Relaxed point defects in BaZnCuTeP (Pnma)

Each is one defect in a periodic cell, named by the atoms that it adds and removes. Nearby atoms may have rearranged, and its site needn't be the most stable one. Unless it was free, the lattice is the bulk crystal's, which may come from another functional.

One interstitial H atom (Ba12Cu12HP12Te12Zn12, charge +1), loosely relaxed in r2SCAN:
61
Lattice="-10.0288 0 0 0 0 -11.0245 0 -12.8204 0" pbc="T T T"
P -6.551 -7.463 -10.593
P -6.554 -3.194 -10.598
Cu -8.921 -11.761 -10.531
P -6.647 -11.739 -10.5
Cu -8.846 -7.487 -10.535
Cu -8.847 -3.214 -10.536
Zn -5.493 -9.572 -9.993
Zn -5.502 -5.326 -9.989
Zn -5.496 -1.093 -9.992
Te -9.75 -9.617 -9.221
Te -9.751 -5.351 -9.244
Te -9.749 -1.084 -9.221
Ba -2.515 -11.756 -9.086
Ba -2.522 -7.473 -9.12
Ba -2.518 -3.22 -9.123
Ba -7.542 -7.476 -7.413
Ba -7.542 -3.211 -7.414
Ba -7.599 -11.752 -7.327
Te -4.768 -9.631 -7.307
Te -4.75 -5.339 -7.303
Te -4.768 -1.05 -7.309
Zn -0.5 -9.595 -6.544
Zn -0.485 -5.328 -6.545
Zn -0.497 -1.061 -6.545
Cu -3.844 -11.749 -5.977
Cu -3.838 -7.477 -6.021
P -1.539 -7.46 -5.967
Cu -3.836 -3.197 -6.023
P -1.538 -3.196 -5.967
P -1.542 -11.739 -5.947
P -8.527 -9.622 -5.054
P -8.521 -5.349 -5.067
P -8.525 -1.075 -5.053
Cu -6.23 -9.617 -5.012
Cu -6.234 -5.342 -5.033
Cu -6.228 -1.067 -5.015
Zn -9.57 -11.759 -4.474
Zn -9.564 -7.47 -4.483
Zn -9.565 -3.225 -4.484
Te -5.305 -11.75 -3.694
Ba -2.491 -9.569 -3.654
Te -5.323 -7.476 -3.74
Te -5.322 -3.203 -3.74
Ba -2.49 -1.104 -3.655
Ba -2.53 -5.335 -3.624
Ba -7.586 -9.556 -1.918
Ba -7.55 -5.333 -1.901
Ba -7.585 -1.102 -1.919
Te -0.329 -11.737 -1.782
Te -0.324 -7.458 -1.78
Te -0.324 -3.201 -1.778
Zn -4.043 -11.763 -1.247
Zn -4.564 -7.459 -1.06
Zn -4.564 -3.234 -1.061
H -6.166 -11.746 -0.844
Cu -1.205 -9.585 -0.458
Cu -1.226 -5.33 -0.475
Cu -1.203 -1.068 -0.46
P -3.508 -9.618 -0.432
P -3.512 -5.35 -0.443
P -3.506 -1.084 -0.428

One interstitial H atom (Ba12Cu12HP12Te12Zn12, charge -1), relaxed in r2SCAN:
61
Lattice="-10.0288 0 0 0 0 -11.0245 0 -12.8204 0" pbc="T T T"
P -6.575 -11.663 -10.668
P -6.578 -3.27 -10.678
Cu -8.862 -11.748 -10.581
Cu -8.854 -7.485 -10.566
P -6.564 -7.466 -10.635
Cu -8.867 -3.22 -10.582
Zn -5.532 -5.353 -10.052
Zn -5.523 -9.58 -10.049
Zn -5.868 -1.063 -9.783
Te -9.767 -9.619 -9.262
Te -9.768 -5.351 -9.258
Te -9.872 -1.074 -9.346
Ba -2.575 -11.771 -9.171
Ba -2.507 -7.477 -9.162
Ba -2.567 -3.2 -9.17
H -7.121 -1.074 -8.661
Ba -7.491 -11.8 -7.507
Ba -7.523 -7.48 -7.455
Ba -7.497 -3.151 -7.507
Te -4.722 -9.608 -7.344
Te -4.719 -5.348 -7.346
Te -4.538 -1.066 -7.192
Zn -0.469 -9.592 -6.557
Zn -0.471 -5.339 -6.553
Zn -0.477 -1.057 -6.611
Cu -3.772 -11.688 -5.975
P -1.491 -11.722 -5.988
Cu -3.814 -7.473 -6.03
P -1.525 -7.467 -5.977
Cu -3.769 -3.26 -5.974
P -1.489 -3.212 -5.983
P -8.482 -9.608 -5.104
Cu -6.192 -9.608 -5.073
P -8.479 -5.363 -5.106
Cu -6.189 -5.352 -5.076
P -8.489 -1.077 -5.122
Cu -6.197 -1.072 -5.083
Zn -9.52 -11.752 -4.546
Zn -9.536 -7.487 -4.52
Zn -9.518 -3.223 -4.543
Te -5.307 -11.737 -3.753
Te -5.302 -3.219 -3.753
Te -5.282 -7.474 -3.748
Ba -2.517 -1.06 -3.677
Ba -2.493 -9.608 -3.638
Ba -2.495 -5.34 -3.635
Ba -7.538 -9.599 -1.954
Ba -7.548 -5.351 -1.955
Ba -7.506 -1.058 -1.924
Te -0.301 -11.752 -1.844
Te -0.307 -7.465 -1.816
Te -0.304 -3.181 -1.843
Zn -4.571 -11.78 -1.059
Zn -4.528 -7.494 -1.054
Zn -4.567 -3.216 -1.066
Cu -1.337 -1.059 -0.566
P -3.5 -9.635 -0.471
Cu -1.209 -9.624 -0.519
P -3.498 -5.357 -0.467
Cu -1.206 -5.31 -0.513
P -3.608 -1.088 -0.45

One interstitial H atom (Ba12Cu12HP12Te12Zn12, atomic moments summing to 0.6 μB), loosely relaxed in r2SCAN:
61
Lattice="-10.0288 0 0 0 0 -11.0245 0 -12.8204 0" pbc="T T T"
P -6.676 -3.031 -10.773
P -6.548 -11.65 -10.603
P -6.509 -7.34 -10.553
Cu -8.939 -3.176 -10.603
Cu -8.837 -11.745 -10.538
Cu -8.795 -7.443 -10.515
Zn -5.468 -5.169 -10.097
Zn -5.548 -0.989 -10.056
Zn -5.487 -9.528 -9.989
Te -9.714 -9.599 -9.236
Te -9.737 -5.326 -9.235
Te -9.737 -1.07 -9.229
Ba -2.493 -11.761 -9.125
Ba -2.513 -7.478 -9.106
Ba -2.542 -3.234 -9.088
H -5.174 -4.015 -8.972
Ba -7.423 -3.241 -7.49
Ba -7.502 -11.743 -7.43
Ba -7.49 -7.466 -7.388
Te -4.711 -9.639 -7.293
Te -4.709 -1.076 -7.332
Te -4.591 -5.461 -7.051
Zn -0.472 -9.616 -6.542
Zn -0.475 -5.315 -6.542
Zn -0.478 -1.054 -6.546
Cu -3.807 -11.778 -5.99
P -1.517 -11.74 -5.954
Cu -3.803 -3.192 -5.951
P -1.513 -3.177 -5.955
Cu -3.768 -7.621 -5.876
P -1.493 -7.486 -5.944
P -8.489 -9.625 -5.066
P -8.505 -5.339 -5.073
P -8.467 -1.068 -5.124
Cu -6.17 -1.041 -5.073
Cu -6.194 -9.596 -5.017
Cu -6.226 -5.33 -4.99
Zn -9.54 -11.768 -4.502
Zn -9.535 -7.487 -4.481
Zn -9.52 -3.184 -4.538
Te -5.283 -11.726 -3.728
Te -5.316 -7.479 -3.674
Te -5.314 -3.172 -3.712
Ba -2.481 -9.627 -3.576
Ba -2.523 -5.335 -3.641
Ba -2.515 -1.056 -3.609
Ba -7.564 -0.976 -1.99
Ba -7.527 -9.572 -1.882
Ba -7.553 -5.293 -1.916
Te -0.314 -11.732 -1.777
Te -0.291 -7.449 -1.77
Te -0.33 -3.169 -1.844
Zn -4.536 -3.203 -1.056
Zn -4.535 -11.766 -1.032
Zn -4.533 -7.493 -1.026
Cu -1.199 -9.591 -0.454
P -3.475 -5.359 -0.462
Cu -1.185 -5.286 -0.486
Cu -1.208 -1.078 -0.457
P -3.49 -9.636 -0.422
P -3.502 -1.091 -0.427
